Relaxed crystal structures

ZrOSe (P213), relaxed in HSE06:
{"group": "P2_13", "cell": {"a": 5.821}, "sites": [["Zr", "4a", 0.0782, 0.0782, 0.0782], ["O", "4a", 0.6501, 0.6501, 0.6501], ["Se", "4a", 0.342, 0.342, 0.342]]}

LaSnO (P-3m1), relaxed in HSE06:
{"group": "P-3m1", "cell": {"a": 4.042, "c": 10.057}, "sites": [["La", "2d", "1/3", "2/3", 0.3463], ["O", "2d", "1/3", "2/3", 0.5826], ["Sn", "2d", "1/3", "2/3", 0.9183]]}

LaCO (C2/m), relaxed in HSE06:
{"group": "C2/m", "cell": {"a": 7.057, "b": 3.995, "c": 7.344, "beta": 95.34}, "sites": [["La", "4i", 0.1838, 0, 0.2068], ["C", "4i", 0.4605, 0, 0.5724], ["O", "4i", 0.1527, 0, 0.8797]]}

InOF (Fddd), relaxed in HSE06:
{"group": "Fddd", "origin": 2, "cell": {"a": 7.069, "b": 8.383, "c": 10.21}, "sites": [["In", "16f", 0.125, 0.4247, 0.125], ["O", "16g", 0.125, 0.125, 0.4885], ["F", "16c", 0, 0, 0]]}

InOF (Pmn21), relaxed in HSE06:
{"group": "Pmn2_1", "cell": {"a": 3.389, "b": 4.817, "c": 5.042}, "sites": [["In", "2a", 0, 0.7928, 0], ["O", "2a", 0, 0.0641, 0.3164], ["F", "2a", 0, 0.4392, 0.7181]]}

Sr2(O2)F2 (C2/m), relaxed in HSE06:
{"group": "C2/m", "cell": {"a": 6.457, "b": 4.439, "c": 6.548, "beta": 93.83}, "sites": [["Sr", "4i", 0.1974, 0, 0.7605], ["O", "4g", 0, 0.3349, 0], ["F", "4i", 0.1838, 0, 0.3754]]}
